Relaxed point defects in Te2Th2O2KCl (P4/nmm)

Each is one defect in a periodic cell, named by the atoms that it adds and removes. Nearby atoms may have rearranged, and its site needn't be the most stable one. Unless it was free, the lattice is the bulk crystal's, which may come from another functional.

K in place of one Cl atom (Cl15K17O32Te32Th32, charge +2), relaxed in r2SCAN+rVV10:
128
Lattice="8.2384 8.2384 0 -8.2384 8.2384 0 0 0 23.2834" pbc="T T T"
Te 1.056 1.082 1.101
Te -3.068 5.201 1.057
Te 1.054 5.206 1.078
Te 5.174 5.205 1.051
Te -3.065 9.323 1.076
Te 1.056 9.321 1.102
Te 5.17 9.324 1.078
Te 1.056 13.443 1.076
Th -1.029 3.167 2.541
Th 3.139 3.17 2.546
Th -5.101 7.24 2.539
Th 7.211 7.242 2.539
Th -1.025 7.242 2.552
Th 3.136 7.245 2.56
Th -1.023 11.403 2.559
Th 3.133 11.4 2.566
O -1.03 1.087 3.798
O 1.046 3.172 3.786
O 3.137 5.199 3.849
O -7.181 7.238 3.793
O 1.045 7.235 3.786
O -5.097 9.313 3.786
O -1.032 9.31 3.784
O 3.145 9.323 3.783
O -3.069 11.403 3.842
O 1.057 11.411 3.778
O -3.046 3.168 3.871
O -5.098 5.222 3.873
O -1.03 5.193 3.874
O -3.076 7.237 3.869
O 5.193 7.247 3.856
O -1.021 13.461 3.858
Th 1.057 1.086 4.968
Th 1.054 9.321 4.996
Th 1.055 5.199 5.059
Th -3.069 9.322 5.054
Th 5.187 9.324 5.072
Th 1.057 13.454 5.069
Th 5.182 5.209 5.236
Th -3.063 5.206 5.25
Te -0.943 11.334 6.544
Te 3.078 3.104 6.596
Te -0.948 7.325 6.615
Te 3.071 7.321 6.554
Te 3.052 11.321 6.569
Te -0.909 3.066 6.675
Te 7.307 7.333 6.66
Te -5.204 7.36 6.676
Cl -3.14 5.136 8.427
Cl -3.139 13.323 8.516
K 1.523 1.59 9.113
K -1.285 11.043 9.746
K 2.918 6.972 9.764
K -1.252 7.024 9.918
Cl 5.097 9.092 9.901
K 2.939 11.107 9.866
Cl 0.85 13.185 9.919
Cl 0.851 9.037 9.964
K -1.312 15.097 10.003
K -1.59 3.302 10.118
Cl 1.113 4.489 10.117
K -5.037 6.632 10.106
Cl -3.83 9.321 10.17
K -4.345 12.125 11.078
Cl 3.137 6.757 12.693
Cl -1.311 11.146 12.688
Cl -1.232 6.868 12.863
Cl 3.02 11.073 12.853
Cl -0.938 15.352 12.928
Cl -1.068 2.781 12.984
Cl -5.22 6.877 13.056
K 0.904 8.978 13.083
K 5.039 8.983 13.151
K 0.902 13.061 13.156
K 0.924 4.912 13.311
K -3.216 9.006 13.321
K -7.102 9.116 13.471
K -3.183 4.783 13.589
K -2.905 13.344 13.746
Cl -5.085 11.269 13.905
Te 1.043 5.221 16.727
Te -3.056 9.323 16.732
Te 1.046 9.329 16.669
Te 5.173 9.328 16.683
Te 1.037 13.451 16.687
Te 1.042 1.082 16.764
Te -3.063 5.225 16.788
Te 5.169 5.223 16.868
Th -1.008 3.146 18.322
Th 3.102 3.139 18.308
Th -5.132 7.27 18.321
Th -1 7.278 18.321
Th 3.098 7.286 18.323
Th 7.237 7.277 18.335
Th -0.994 11.376 18.325
Th 3.103 11.381 18.304
O 3.102 9.334 19.548
O 1.057 11.376 19.546
O -1.012 1.092 19.565
O -3.072 3.137 19.551
O 1.053 3.145 19.555
O -5.139 5.202 19.553
O -1.002 5.205 19.565
O 3.094 5.206 19.566
O -7.183 7.262 19.561
O -3.069 7.271 19.564
O 1.053 7.282 19.555
O 5.167 7.291 19.569
O -5.13 9.326 19.56
O -0.992 9.328 19.56
O -3.069 11.37 19.562
O -0.988 13.442 19.571
Th -3.068 5.206 20.845
Th 5.166 5.205 20.838
Th 1.054 1.091 20.863
Th 1.054 5.206 20.858
Th -3.069 9.328 20.858
Th 1.052 9.328 20.879
Th 5.168 9.329 20.866
Th 1.053 13.443 20.865
Te -1.007 3.148 22.305
Te 3.11 3.145 22.311
Te -5.131 7.267 22.307
Te -1.008 7.264 22.307
Te 3.111 7.266 22.309
Te 7.235 7.264 22.305
Te -1.008 11.387 22.307
Te 3.11 11.387 22.312

K in place of one Te atom (Cl16K17O32Te31Th32, charge +1), relaxed in r2SCAN+rVV10:
128
Lattice="8.2384 8.2384 0 -8.2384 8.2384 0 0 0 23.2834" pbc="T T T"
K 1.027 1.03 0.373
Te -3.091 5.151 1.147
Te 1.029 9.267 1.133
Te 1.024 5.057 1.161
Te 5.147 5.148 1.151
Te -3.188 9.274 1.165
Te 5.236 9.266 1.166
Te 1.016 13.479 1.159
Th -1.04 7.203 2.662
Th 3.092 7.201 2.665
Th -1.04 11.335 2.664
Th 3.091 11.336 2.662
Th -1.065 3.122 2.795
Th 3.115 3.123 2.797
Th -5.124 7.176 2.794
Th 7.173 7.176 2.798
O 1.025 7.206 3.931
O -1.036 9.269 3.935
O 3.088 9.269 3.935
O 1.026 11.331 3.931
O 1.025 3.148 4.003
O -1.053 5.17 3.981
O 3.104 5.169 3.983
O -3.075 7.193 3.977
O 5.125 7.192 3.982
O -5.102 9.268 3.999
O 7.151 9.269 3.999
O -3.075 11.345 3.98
O 5.126 11.345 3.979
O -1.053 13.367 3.984
O 3.104 13.369 3.98
O 1.025 15.389 4.003
Th 1.024 1.03 5.164
Th 1.026 9.269 5.205
Th -3.094 5.15 5.31
Th 5.144 5.149 5.313
Th 1.025 5.174 5.271
Th -3.071 9.268 5.266
Th 5.122 9.27 5.268
Th 1.026 13.364 5.271
Te -1.028 3.086 6.787
Te 3.083 3.085 6.788
Te -5.154 7.212 6.787
Te -1.018 7.225 6.804
Te 3.067 7.228 6.804
Te 7.207 7.213 6.788
Te -1.015 11.308 6.805
Te 3.07 11.312 6.806
Cl -3.092 5.149 9.801
Cl 1.027 5.147 9.846
Cl 5.147 5.148 9.8
Cl 1.027 13.388 9.845
Cl -3.095 9.267 9.852
Cl 1.028 9.269 9.94
Cl 5.149 9.269 9.852
Cl 1.027 1.029 9.961
K -1.036 3.094 10.278
K 3.091 3.093 10.279
K -5.148 7.203 10.278
K -1.033 7.207 10.27
K 3.088 7.207 10.271
K 7.202 7.204 10.278
K -1.034 11.328 10.27
K 3.088 11.329 10.27
K -3.092 5.148 12.99
K 1.028 5.147 13.008
K 5.147 5.148 12.989
K -3.095 9.267 13.01
K 5.15 9.268 13.01
K 1.028 13.388 13.007
K 1.027 1.029 13.083
K 1.027 9.267 13.077
Cl -1.04 7.201 13.425
Cl 3.094 7.201 13.429
Cl -1.039 11.334 13.427
Cl 3.094 11.335 13.425
Cl -1.036 3.095 13.477
Cl 3.092 3.093 13.478
Cl -5.147 7.202 13.475
Cl 7.202 7.202 13.476
Te 1.026 1.03 16.52
Te 5.145 5.149 16.46
Te -3.096 5.151 16.46
Te 1.023 5.177 16.477
Te -3.065 9.266 16.476
Te 1.026 9.269 16.517
Te 5.117 9.27 16.476
Te 1.027 13.36 16.475
Th -1.068 3.124 17.984
Th 3.12 3.124 17.983
Th -5.119 7.174 17.983
Th -1.029 7.214 18.048
Th 3.081 7.214 18.048
Th 7.17 7.175 17.983
Th -1.028 11.323 18.047
Th 3.08 11.323 18.048
O 1.026 3.125 19.242
O -5.117 9.268 19.245
O 7.169 9.268 19.244
O 1.026 15.411 19.242
O -3.095 3.101 19.315
O -5.142 5.148 19.318
O -1.045 5.151 19.318
O 3.096 5.151 19.316
O -3.092 7.197 19.314
O 1.026 7.209 19.338
O 5.144 7.198 19.313
O -1.033 9.269 19.34
O 3.085 9.269 19.341
O -3.091 11.339 19.312
O 1.026 11.328 19.337
O -1.044 13.386 19.316
Th 1.026 1.03 20.301
Th -3.093 5.149 20.606
Th 5.145 5.149 20.603
Th 1.026 5.153 20.581
Th -3.089 9.268 20.581
Th 1.025 9.269 20.635
Th 5.142 9.269 20.58
Th 1.026 13.384 20.581
Te -1.009 3.065 22.071
Te -5.176 7.237 22.068
Te -1.039 7.2 22.143
Te 3.092 7.206 22.138
Te 7.235 7.233 22.067
Te -5.177 11.295 22.065
Te -1.041 11.34 22.142
Te 3.092 11.333 22.142

K in place of one Te atom (Cl16K17O32Te31Th32, charge +2, atomic moments summing to 0.5 μB), loosely relaxed in r2SCAN+rVV10:
128
Lattice="8.2384 8.2384 0 -8.2384 8.2384 0 0 0 23.2834" pbc="T T T"
K 1.025 1.029 0.452
Te -3.088 5.153 1.138
Te 5.147 5.151 1.138
Te 1.026 9.27 1.134
Te 1.023 5.063 1.156
Te -3.181 9.267 1.161
Te 5.231 9.265 1.163
Te 1.021 13.472 1.156
Th -1.036 7.206 2.642
Th 3.087 7.206 2.642
Th -1.037 11.33 2.642
Th 3.088 11.33 2.642
Th -1.095 3.151 2.79
Th 3.146 3.151 2.79
Th -5.094 7.146 2.789
Th 7.144 7.146 2.79
O -1.028 1.029 3.933
O 1.025 3.087 3.933
O 1.026 7.201 3.922
O -5.159 9.267 3.933
O -1.042 9.268 3.925
O 3.093 9.268 3.924
O 1.026 11.335 3.922
O 1.026 15.449 3.933
O -1.052 5.166 3.977
O 3.103 5.166 3.977
O -3.078 7.191 3.974
O 5.128 7.191 3.975
O -3.077 11.345 3.975
O 5.128 11.345 3.975
O -1.052 13.369 3.977
O 3.103 13.37 3.977
Th 1.026 1.029 5.222
Th 1.025 9.268 5.198
Th -3.094 5.149 5.33
Th 5.145 5.148 5.33
Th 1.026 5.178 5.256
Th -3.065 9.268 5.255
Th 5.115 9.268 5.255
Th 1.025 13.358 5.257
Te -1.025 3.079 6.772
Te 3.079 3.081 6.771
Te -5.163 7.218 6.773
Te -1.019 7.224 6.793
Te 3.066 7.228 6.795
Te 7.213 7.217 6.772
Te -1.016 11.307 6.795
Te 3.069 11.313 6.793
Cl -3.091 5.149 9.677
Cl 5.147 5.149 9.677
Cl 1.028 5.142 9.793
Cl -3.097 9.268 9.799
Cl 5.154 9.268 9.797
Cl 1.028 13.393 9.791
Cl 1.028 1.03 9.908
Cl 1.028 9.268 9.873
K -1.038 3.096 10.276
K 3.094 3.096 10.277
K -5.145 7.202 10.277
K -1.033 7.206 10.251
K 3.09 7.206 10.253
K 7.201 7.202 10.277
K -1.033 11.33 10.252
K 3.09 11.33 10.25
K -3.09 5.149 12.957
K 1.029 5.147 13
K 5.148 5.149 12.958
K -3.093 9.268 13.003
K 5.151 9.268 13.002
K 1.029 13.39 13
K 1.028 1.03 13.073
K 1.029 9.268 13.059
Cl -1.039 7.2 13.391
Cl 3.096 7.2 13.392
Cl -1.039 11.336 13.392
Cl 3.097 11.336 13.39
Cl -1.038 3.097 13.458
Cl 3.095 3.097 13.46
Cl -5.143 7.201 13.458
Cl 7.2 7.201 13.459
Te 1.024 1.03 16.543
Te -3.093 5.149 16.475
Te 5.145 5.149 16.475
Te 1.023 5.18 16.494
Te -3.067 9.267 16.496
Te 1.026 9.269 16.528
Te 5.115 9.271 16.496
Te 1.027 13.358 16.495
Th -1.072 3.128 18.002
Th 3.122 3.128 18.001
Th -5.116 7.171 18.002
Th 7.167 7.172 18.002
Th -1.027 7.217 18.072
Th 3.078 7.217 18.071
Th -1.027 11.321 18.071
Th 3.078 11.322 18.072
O 1.025 3.132 19.273
O -5.113 9.269 19.274
O 7.164 9.269 19.275
O 1.025 15.407 19.273
O -3.094 3.104 19.352
O -5.141 5.15 19.357
O -1.047 5.149 19.356
O 3.098 5.149 19.355
O -3.094 7.195 19.352
O 1.026 7.21 19.375
O 5.145 7.196 19.352
O -1.033 9.269 19.377
O 3.084 9.269 19.377
O -3.094 11.342 19.351
O 1.025 11.328 19.375
O -1.047 13.389 19.356
Th 1.025 1.031 20.31
Th -3.094 5.149 20.641
Th 5.144 5.149 20.64
Th 1.026 5.153 20.613
Th -3.091 9.269 20.611
Th 5.142 9.269 20.611
Th 1.025 13.385 20.614
Th 1.025 9.269 20.67
Te 3.048 3.05 22.114
Te -0.995 3.053 22.115
Te -5.19 7.248 22.116
Te 7.239 7.247 22.115
Te -1.046 7.195 22.181
Te 3.101 7.2 22.181
Te -1.047 11.343 22.179
Te 3.092 11.336 22.181

K in place of one Th atom (Cl16K17O32Te32Th31, charge -3), loosely relaxed in r2SCAN+rVV10:
128
Lattice="8.2384 8.2384 0 -8.2384 8.2384 0 0 0 23.2834" pbc="T T T"
Te 5.147 5.149 1.042
Te -3.091 5.15 1.041
Te 1.03 5.152 0.989
Te -3.083 9.268 0.99
Te 1.029 9.269 1.022
Te 5.146 9.267 0.989
Te 1.031 13.382 0.988
Te 1.029 1.031 1.062
Th -1.001 3.06 2.643
Th 3.062 3.06 2.643
Th -5.177 7.237 2.643
Th -1.037 7.201 2.553
Th 3.097 7.2 2.553
Th 7.238 7.236 2.643
Th -1.037 11.334 2.553
Th 3.098 11.334 2.552
O 1.03 3.301 3.738
O -4.936 9.268 3.738
O 6.997 9.268 3.738
O 1.03 15.234 3.737
O -1.037 5.182 3.816
O 3.098 5.182 3.818
O -3.054 7.201 3.815
O 1.031 7.205 3.799
O 5.115 7.2 3.815
O -1.031 9.268 3.803
O 3.092 9.267 3.803
O -3.054 11.335 3.815
O 1.031 11.33 3.799
O 5.115 11.335 3.814
O -1.037 13.353 3.817
O 3.097 13.353 3.816
Th -3.089 5.148 5.112
Th 1.03 5.123 5.115
Th -3.116 9.267 5.118
Th 1.031 9.268 5.074
Th 5.176 9.267 5.117
Th -3.089 13.387 5.114
Th 1.03 13.412 5.114
K 1.031 1.029 5.467
Te -1.152 3.208 6.683
Te 3.212 3.211 6.683
Te -5.025 7.083 6.683
Te 7.087 7.087 6.684
Te -0.993 7.242 6.659
Te 3.052 7.242 6.661
Te -0.99 11.292 6.661
Te 3.053 11.294 6.659
Cl 1.03 1.03 10.057
K -1.03 3.092 10.127
K 3.091 3.091 10.127
Cl 1.031 5.151 10.071
K -5.147 7.207 10.127
K -1.034 7.205 10.121
K 3.094 7.206 10.123
K 7.208 7.207 10.127
Cl -3.087 9.269 10.068
Cl 1.03 9.268 10.074
Cl 5.148 9.269 10.068
K -1.033 11.332 10.123
K 3.092 11.331 10.122
Cl 1.03 13.386 10.071
Cl -3.09 5.149 10.152
Cl 5.149 5.15 10.152
K 1.03 1.03 13.13
K 1.031 5.15 13.137
K -3.089 9.269 13.135
K 1.03 9.268 13.137
K 5.15 9.269 13.136
K 1.031 13.388 13.138
K -3.089 5.149 13.181
K 5.149 5.149 13.181
Cl -1.026 3.088 13.365
Cl 3.087 3.087 13.365
Cl -5.151 7.211 13.366
Cl -1.028 7.211 13.361
Cl 3.088 7.212 13.362
Cl 7.212 7.212 13.365
Cl -1.027 11.326 13.362
Cl 3.088 11.326 13.361
Te 1.028 1.028 16.609
Te -3.09 5.148 16.62
Te 5.149 5.148 16.62
Te 1.03 5.15 16.612
Te -3.087 9.269 16.612
Te 1.028 9.267 16.611
Te 5.149 9.269 16.612
Te 1.03 13.387 16.613
Th -1.03 3.089 18.193
Th 3.089 3.088 18.193
Th -5.149 7.208 18.193
Th -1.03 7.207 18.193
Th 3.089 7.207 18.193
Th 7.208 7.207 18.194
Th -1.03 11.327 18.193
Th 3.089 11.327 18.193
O -1.029 1.029 19.435
O 1.03 3.087 19.432
O -1.031 5.148 19.439
O 3.09 5.149 19.438
O -7.209 7.209 19.432
O -3.089 7.207 19.435
O 1.03 7.209 19.436
O 5.148 7.207 19.435
O -5.15 9.267 19.435
O -1.029 9.267 19.439
O 3.088 9.267 19.439
O -3.089 11.327 19.435
O 1.029 11.325 19.437
O 5.148 11.327 19.435
O -1.031 13.385 19.439
O 3.09 13.385 19.439
Th 1.03 9.266 20.749
Th 1.03 1.028 20.75
Th -3.09 5.148 20.752
Th 1.03 5.146 20.757
Th 5.149 5.148 20.753
Th -3.091 9.267 20.757
Th 5.15 9.267 20.757
Th 1.03 13.388 20.758
Te -1.028 3.085 22.185
Te -5.15 7.209 22.186
Te -1.032 7.207 22.187
Te 3.091 7.205 22.187
Te 7.21 7.21 22.184
Te -5.15 11.323 22.185
Te -1.03 11.325 22.188
Te 3.089 11.327 22.187

Th in place of one Cl atom (Cl15K16O32Te32Th33, charge +5), relaxed in r2SCAN+rVV10:
128
Lattice="8.2384 8.2384 0 -8.2384 8.2384 0 0 0 23.2834" pbc="T T T"
Te -3.101 5.149 1.106
Te 5.138 5.148 1.107
Te 1.02 5.158 1.13
Te -3.09 9.268 1.129
Te 5.128 9.269 1.13
Te 1.019 13.379 1.13
Te 1.02 1.031 1.178
Te 1.019 9.269 1.156
Th -1.075 3.125 2.551
Th 3.114 3.124 2.554
Th -5.124 7.173 2.553
Th -1.054 7.194 2.592
Th 3.092 7.195 2.594
Th 7.163 7.174 2.551
Th -1.054 11.341 2.593
Th 3.092 11.342 2.594
O 1.018 3.143 3.847
O -5.104 9.267 3.848
O 7.145 9.269 3.848
O 1.018 15.394 3.846
O 1.018 7.176 3.858
O -1.072 9.267 3.862
O 3.111 9.269 3.856
O 1.016 11.361 3.858
O -3.076 3.118 3.952
O -1.066 5.126 3.956
O 3.109 5.127 3.956
O -5.132 5.172 3.956
O -3.12 7.181 3.954
O 5.163 7.18 3.952
O -3.12 11.357 3.953
O -1.07 13.41 3.958
Th 1.019 1.029 4.878
Th 1.02 5.149 5.095
Th -3.097 9.269 5.095
Th 1.018 9.269 5.069
Th 5.139 9.268 5.091
Th 1.017 13.387 5.095
Th -3.099 5.148 5.29
Th 5.139 5.149 5.293
Te -0.974 7.267 6.704
Te 3.018 7.278 6.693
Te -0.975 11.266 6.707
Te 3.016 11.263 6.691
Te -0.884 2.935 6.818
Te 2.931 2.94 6.81
Te -5.307 7.36 6.808
Te 7.353 7.363 6.821
Cl -3.115 5.141 8.224
Cl 5.129 5.161 8.222
Th -7.192 9.267 8.793
K 1.082 6.35 9.427
K -1.847 9.256 9.442
K 3.983 9.284 9.411
K 1.057 12.183 9.43
Cl 1.068 9.269 9.712
Cl 1.065 3.389 10.24
Cl -4.82 9.259 10.227
Cl 1.053 15.144 10.243
Cl 6.932 9.275 10.25
K -1.832 3.944 10.594
K -4.288 6.369 10.633
K -4.271 12.15 10.624
K -1.848 14.611 10.597
Cl -1.25 6.948 11.715
Cl 3.389 6.95 11.719
Cl -1.253 11.585 11.714
Cl 3.383 11.594 11.72
K 1.084 9.268 12.696
K -7.169 9.267 13.06
K 1.068 5.245 13.293
K -2.968 9.263 13.293
K 5.089 9.277 13.283
K 1.054 13.29 13.295
Cl -1.02 3.12 13.425
Cl -1.028 15.424 13.43
Cl -5.088 7.168 13.463
Cl -5.082 11.36 13.455
K -3.036 5.152 13.654
K -3.036 13.382 13.653
Te 1.021 9.269 16.587
Te 1.02 1.032 16.679
Te 1.017 5.168 16.708
Te -3.081 9.268 16.705
Te 5.12 9.27 16.7
Te 1.018 13.37 16.709
Te -3.103 5.148 16.826
Te 5.136 5.15 16.826
Th -1.027 3.077 18.297
Th 3.066 3.076 18.296
Th -5.173 7.223 18.297
Th -1.03 7.22 18.324
Th 3.068 7.221 18.323
Th 7.211 7.223 18.297
Th -1.03 11.317 18.324
Th 3.067 11.317 18.324
O 1.02 3.087 19.552
O -1.024 5.148 19.567
O 3.064 5.149 19.566
O -3.102 7.225 19.564
O 1.02 7.231 19.555
O 5.14 7.227 19.564
O -5.162 9.269 19.554
O -1.019 9.269 19.557
O 3.059 9.269 19.557
O 7.202 9.269 19.553
O -3.102 11.313 19.564
O 1.019 11.307 19.555
O 5.14 11.312 19.564
O -1.025 13.39 19.567
O 3.063 13.39 19.566
O 1.019 15.451 19.552
Th -3.1 5.15 20.834
Th 5.138 5.15 20.833
Th 1.019 1.031 20.852
Th 1.02 5.147 20.857
Th -3.103 9.269 20.858
Th 1.019 9.269 20.891
Th 5.141 9.269 20.859
Th 1.019 13.391 20.857
Te -1.038 3.088 22.331
Te 3.076 3.088 22.331
Te -5.163 7.213 22.331
Te -1.043 7.207 22.332
Te 3.081 7.207 22.333
Te 7.2 7.213 22.331
Te -1.044 11.332 22.332
Te 3.08 11.332 22.332

Th in place of one Te atom (Cl16K16O32Te31Th33, charge +2), loosely relaxed in r2SCAN+rVV10:
128
Lattice="8.2384 8.2384 0 -8.2384 8.2384 0 0 0 23.2834" pbc="T T T"
Th -7.19 9.27 0.171
Te 1.028 5.01 1.123
Te 5.148 5.148 1.137
Te -3.092 5.15 1.135
Te -3.11 9.267 1.146
Te 1.025 9.269 1.107
Te 5.161 9.271 1.146
Te 1.033 13.526 1.12
Th -1.033 7.205 2.644
Th 3.091 7.206 2.644
Th -1.033 11.331 2.645
Th 3.09 11.33 2.644
Th -1.075 3.084 2.771
Th -5.105 7.21 2.78
Th 7.163 7.213 2.772
Th -5.105 11.326 2.78
O 1.028 7.196 3.906
O -1.026 9.268 3.929
O 3.082 9.268 3.929
O 1.028 11.341 3.905
O 1.028 3.062 3.952
O -1.038 5.155 3.96
O 3.097 5.158 3.961
O -7.21 7.235 3.951
O -3.057 7.204 3.973
O 5.117 7.205 3.973
O -5.131 9.268 3.981
O 7.189 9.268 3.98
O -3.058 11.332 3.974
O 5.117 11.331 3.971
O -1.039 13.38 3.96
O 3.096 13.378 3.96
Th 1.028 5.166 5.239
Th 1.028 9.268 5.202
Th 1.028 13.37 5.24
Th 1.028 1.029 5.265
Th -3.089 5.147 5.286
Th 5.149 5.15 5.287
Th -3.048 9.267 5.276
Th 5.106 9.268 5.274
Te -1.033 3.096 6.79
Te 3.088 3.093 6.787
Te -5.149 7.201 6.787
Te -1.008 7.212 6.795
Te 3.063 7.216 6.795
Te -1.007 11.318 6.795
Te 3.065 11.323 6.793
Te -1.029 15.442 6.79
Cl -3.089 5.148 9.806
Cl 5.149 5.148 9.804
Cl -3.096 9.267 9.831
Cl 5.155 9.267 9.837
Cl 1.03 1.028 9.931
Cl 1.029 5.139 9.872
Cl 1.029 9.267 9.906
Cl 1.029 13.394 9.87
K -1.036 3.091 10.294
K -5.144 7.203 10.292
K -1.029 7.209 10.273
K 3.088 7.208 10.271
K 7.203 7.204 10.293
K -5.144 11.33 10.292
K -1.03 11.325 10.272
K 3.088 11.326 10.271
K -3.089 5.148 12.987
K 1.03 5.143 13.022
K 5.149 5.149 12.986
K -3.093 9.267 13.005
K 5.154 9.268 13.007
K 1.03 13.392 13.02
K 1.03 1.029 13.074
K 1.03 9.267 13.066
Cl -1.038 7.202 13.459
Cl 3.098 7.202 13.457
Cl -1.038 11.334 13.458
Cl 3.098 11.334 13.457
Cl -1.035 3.091 13.563
Cl -5.143 7.206 13.555
Cl 7.203 7.206 13.56
Cl -5.143 11.33 13.556
Te 1.031 1.03 16.535
Te -3.09 5.15 16.468
Te 1.029 5.193 16.49
Te 5.149 5.15 16.466
Te -3.039 9.267 16.486
Te 1.028 9.267 16.529
Te 5.1 9.273 16.485
Te 1.032 13.347 16.488
Th -1.078 3.132 17.966
Th -5.101 7.167 17.968
Th 7.161 7.168 17.965
Th -5.101 11.371 17.967
Th -1.019 7.217 18.065
Th 3.079 7.218 18.065
Th -1.018 11.321 18.064
Th 3.078 11.32 18.065
O 1.031 3.161 19.246
O -5.074 9.27 19.241
O 7.133 9.269 19.239
O 1.029 15.377 19.247
O -3.081 3.111 19.352
O -1.049 5.13 19.359
O 3.109 5.131 19.358
O -5.129 5.168 19.358
O -3.096 7.188 19.352
O 1.03 7.204 19.365
O 5.158 7.189 19.352
O -1.028 9.269 19.364
O 3.088 9.269 19.364
O -3.096 11.35 19.351
O 1.029 11.335 19.365
O -1.049 13.408 19.358
Th 1.028 1.031 20.216
Th -3.089 5.148 20.627
Th 1.03 5.159 20.598
Th 5.15 5.151 20.626
Th -3.073 9.27 20.596
Th 5.132 9.269 20.599
Th 1.029 13.379 20.598
Th 1.03 9.269 20.685
Te -0.979 3.015 22.133
Te -5.197 7.273 22.128
Te 7.26 7.281 22.137
Te -5.195 11.263 22.128
Te -1.042 7.197 22.163
Te 3.097 7.196 22.16
Te -1.037 11.342 22.161
Te 3.094 11.346 22.162

Th in place of one Te atom (Cl16K16O32Te31Th33, charge +4), relaxed in r2SCAN+rVV10:
128
Lattice="8.2384 8.2384 0 -8.2384 8.2384 0 0 0 23.2834" pbc="T T T"
Te 1.035 1.053 0.98
Te -3.082 5.178 0.981
Te 1.039 5.183 0.984
Te 5.158 5.177 0.982
Te -3.085 9.303 0.984
Te 1.046 9.307 0.974
Te 5.156 9.303 0.985
Te 1.038 13.42 0.984
Th -1.016 7.246 2.421
Th 3.096 7.247 2.44
Th 7.218 7.242 2.449
Th -1.016 11.358 2.441
Th -1.02 3.117 2.453
Th 3.092 3.118 2.477
Th -5.145 7.242 2.453
Th 3.096 11.357 2.464
O -1.023 1.051 3.741
O -3.08 3.114 3.723
O 1.017 3.116 3.717
O -5.146 5.18 3.723
O -1.018 5.201 3.725
O 3.093 5.212 3.716
O -7.21 7.237 3.737
O -3.059 7.243 3.721
O 5.153 7.245 3.732
O 1.029 7.252 3.744
O -5.145 9.279 3.721
O -1.01 9.291 3.747
O -3.052 11.356 3.714
O 1.027 11.353 3.748
O -1.017 13.414 3.733
O 3.093 9.288 3.751
Th 1.022 1.044 5.004
Th -3.071 5.191 4.965
Th 1.025 5.208 4.97
Th 5.168 5.193 4.97
Th -3.055 9.289 4.968
Th 1.031 9.294 5.01
Th 5.155 9.291 4.992
Th 1.03 13.417 4.989
Te 3.095 3.126 6.365
Te -1.024 3.144 6.519
Te -5.115 7.234 6.514
Te 7.204 7.225 6.545
Te 3.111 11.378 6.512
Te -1.032 7.233 6.631
Te 3.094 7.228 6.616
Te -1.038 11.357 6.619
Cl -7.157 9.257 9.121
K -4.938 11.425 9.424
K 2.877 11.054 9.724
K -1.195 2.933 9.804
K -5.238 6.966 9.792
K -1.003 15.407 9.903
K -1.218 6.932 10.22
K 2.937 6.989 10.171
Cl 5.029 9.102 10.189
K -1.183 11.103 10.186
Cl 0.927 13.204 10.23
Cl 0.859 9.029 10.336
Cl -3.059 13.35 10.423
Cl 1.038 4.663 10.629
Cl -3.358 4.812 10.663
Cl -3.496 9.173 10.655
K -6.348 10.053 11.821
K 4.902 9.502 13.112
K 1.29 13.11 13.158
Cl -0.785 15.655 13.15
Cl -1.08 7.089 13.347
K 1.037 9.218 13.344
K -2.935 13.483 13.36
K -3.124 5.027 13.544
K 1.106 5.148 13.511
Cl 3.162 7.199 13.461
K -3.034 9.258 13.535
Cl -0.997 11.332 13.472
Cl -0.604 2.591 13.588
Cl -5.623 7.603 13.671
Cl 3.12 11.327 14.939
Cl 2.492 2.491 14.952
Th 0.547 0.555 15.051
Te 5.705 9.189 16.413
Te 0.932 13.894 16.449
Te 0.972 5.17 16.742
Te 5.14 5.172 16.689
Te 0.987 9.247 16.687
Te -3.017 5.249 16.763
Te -3.088 9.241 16.761
Th 3.107 11.379 18.061
Th 3.083 3.109 18.196
Th 3.096 7.207 18.22
Th -1.05 11.363 18.219
Th -1.006 3.133 18.325
Th -1.016 7.244 18.294
Th -5.13 7.252 18.327
Th 7.22 7.236 18.422
O 3.156 9.334 19.334
O 1.075 11.414 19.342
O 5.12 11.324 19.396
O 3.069 13.379 19.407
O -1.02 1.092 19.512
O 1.064 3.103 19.478
O -1.018 5.178 19.539
O 3.098 5.17 19.472
O -7.167 7.238 19.518
O -3.083 7.242 19.539
O 1.086 7.247 19.487
O 5.106 7.265 19.463
O -5.162 9.324 19.478
O -1.009 9.347 19.492
O -3.092 11.361 19.475
O -1.004 13.364 19.474
Th 1.063 9.325 20.712
Th 1.055 1.078 20.805
Th -3.087 5.172 20.777
Th 1.055 5.186 20.799
Th 5.131 5.154 20.789
Th -3.073 9.317 20.793
Th 5.122 9.323 20.779
Th 1.064 13.383 20.786
Te -1.035 3.122 22.209
Te -5.136 7.232 22.213
Te 7.21 7.226 22.178
Te -1 7.256 22.199
Te 3.094 7.261 22.207
Te -1.003 11.359 22.214
Te 3.095 11.351 22.214
Te 3.103 3.123 22.254
